Relaxed point defects in ZnGeMg (P4/nmm)

Each is one defect in a periodic cell, named by the atoms that it adds and removes. Nearby atoms may have rearranged, and its site needn't be the most stable one. Unless it was free, the lattice is the bulk crystal's, which may come from another functional.

One Mg vacancy (Ge16Mg15Zn16), relaxed in PBEsol:
47
Lattice="0 -8.0157 6.6492 -8.0157 0 6.6492 -16.0315 -16.0315 13.2984" pbc="T T T"
Mg -3.006 -3.006 4.41
Ge -4.999 -4.999 5.005
Ge -0.994 -5.018 4.977
Ge -5.018 -0.994 4.977
Zn -5.053 -7.014 6.579
Zn -7.014 -5.053 6.579
Ge -7.014 -7.014 8.305
Ge -3.012 -7.014 8.27
Ge -7.014 -3.012 8.27
Mg -9.011 -9.011 8.908
Mg -5.016 -9.011 8.908
Mg -9.011 -5.016 8.908
Mg -7.014 -11.035 11.007
Mg -11.035 -7.014 11.007
Mg -7.014 -7.014 11.014
Mg -11.022 -11.022 11.059
Ge -13.034 -13.034 11.626
Ge -9.01 -9.01 11.626
Ge -9.029 -13.014 11.654
Ge -13.014 -9.029 11.654
Zn -8.974 -15.029 13.228
Zn -15.029 -8.974 13.228
Zn -13.079 -15.029 13.32
Zn -15.029 -13.079 13.32
Zn -11.036 -12.998 13.316
Zn -12.998 -11.036 13.316
Zn -9.045 -11.008 13.316
Zn -11.008 -9.045 13.316
Ge -11.015 -15.029 14.919
Ge -15.029 -11.015 14.919
Ge -11.022 -11.022 15.027
Ge -15.029 -15.029 15.109
Mg -17.01 -17.01 15.61
Mg -13.049 -17.01 15.61
Mg -17.01 -13.049 15.61
Mg -13.049 -13.049 15.61
Mg -15.029 -19.024 17.656
Mg -19.024 -15.029 17.656
Ge -17.045 -17.045 18.303
Zn -16.98 -23.045 19.969
Zn -19.023 -21.014 19.965
Zn -17.061 -19.051 19.965
Zn -21.014 -19.023 19.965
Zn -19.051 -17.061 19.965
Zn -23.045 -16.98 19.969
Ge -19.037 -19.037 21.677
Mg -21.048 -21.048 22.207

One Zn vacancy (Ge16Mg16Zn15), relaxed in PBEsol:
47
Lattice="0 -8.0157 6.6492 -8.0157 0 6.6492 -16.0315 -16.0315 13.2984" pbc="T T T"
Mg -3.057 -2.989 4.362
Ge -5.01 -5.035 4.971
Zn -5.01 -7.014 6.649
Zn -1.004 -7.014 6.646
Zn -7.013 -5.011 6.649
Zn -3.007 -5.011 6.649
Ge -6.988 -7.014 8.327
Ge -3.032 -7.014 8.327
Ge -7.028 -2.995 8.306
Mg -9.034 -8.967 8.936
Mg -9.034 -5.061 8.936
Mg -5.01 -9.063 8.962
Mg -11.072 -11.038 11.011
Mg -6.963 -11.005 11.011
Mg -10.977 -7.014 10.986
Mg -6.921 -7.014 11.088
Ge -9.029 -13.011 11.642
Ge -13.026 -8.992 11.621
Ge -9.006 -9.032 11.642
Ge -13.026 -13.06 11.668
Zn -9.016 -15.029 13.295
Zn -14.987 -13.068 13.298
Zn -11.064 -13.068 13.298
Zn -13.026 -11.02 13.302
Zn -9.018 -11.022 13.298
Zn -15.028 -9.016 13.298
Zn -11.023 -9.016 13.298
Ge -14.995 -15.029 14.928
Ge -11.056 -15.029 14.928
Ge -15.044 -11.033 14.955
Ge -11.007 -11.033 14.955
Mg -13.026 -16.941 15.509
Mg -13.026 -13.118 15.509
Mg -17.017 -16.983 15.586
Mg -17.017 -13.076 15.586
Mg -15.074 -15.029 17.635
Mg -14.979 -19.054 17.661
Mg -19.13 -15.029 17.737
Ge -17.022 -21.027 18.291
Ge -21.041 -16.999 18.318
Ge -17.045 -17.048 18.291
Zn -17.033 -19.037 19.948
Zn -23.003 -16.991 19.948
Zn -19.08 -16.991 19.948
Zn -21.041 -19.039 19.951
Ge -19.023 -19.026 21.604
Mg -21.041 -20.996 22.26

One Ge vacancy (Ge15Mg16Zn16), relaxed in PBEsol:
47
Lattice="0 -8.0157 6.6492 -8.0157 0 6.6492 -16.0315 -16.0315 13.2984" pbc="T T T"
Mg -3.042 -2.984 4.349
Ge -4.979 -5.042 4.955
Zn -4.974 -7.014 6.647
Zn -6.977 -5.038 6.62
Zn -2.996 -5.02 6.641
Zn -4.987 -3.028 6.64
Ge -6.961 -7.014 8.33
Ge -6.986 -3.029 8.292
Mg -9.015 -8.971 8.909
Mg -9.015 -5.058 8.909
Mg -4.978 -9.028 8.971
Mg -11.058 -11.045 10.998
Mg -6.935 -10.995 11.013
Mg -10.95 -7.014 10.976
Mg -6.938 -7.014 11.109
Ge -8.985 -13.004 11.621
Ge -9.021 -9.067 11.615
Ge -12.995 -8.987 11.604
Ge -13.017 -13.096 11.71
Zn -8.958 -15.03 13.251
Zn -15.023 -13.058 13.292
Zn -11.026 -13.054 13.293
Zn -13.003 -11.001 13.289
Zn -9 -11.031 13.302
Zn -14.993 -8.991 13.269
Zn -11.011 -9.008 13.29
Zn -14.997 -15.03 14.855
Ge -11.05 -15.03 14.899
Ge -15.002 -11 14.941
Ge -11.009 -11.021 14.943
Mg -13.062 -16.917 15.485
Mg -13.062 -13.144 15.485
Mg -16.95 -17.01 15.554
Mg -16.95 -13.05 15.554
Mg -15.003 -15.03 17.56
Mg -14.95 -19.065 17.662
Mg -19.074 -15.03 17.743
Ge -17.037 -20.993 18.264
Ge -17.001 -17.056 18.27
Ge -21.032 -16.964 18.359
Zn -16.96 -23.046 19.898
Zn -23.039 -17.002 19.942
Zn -19.042 -17.006 19.942
Zn -17.015 -19.029 19.951
Ge -18.955 -23.046 21.623
Ge -19.025 -19.039 21.592
Mg -21.01 -21.032 22.269
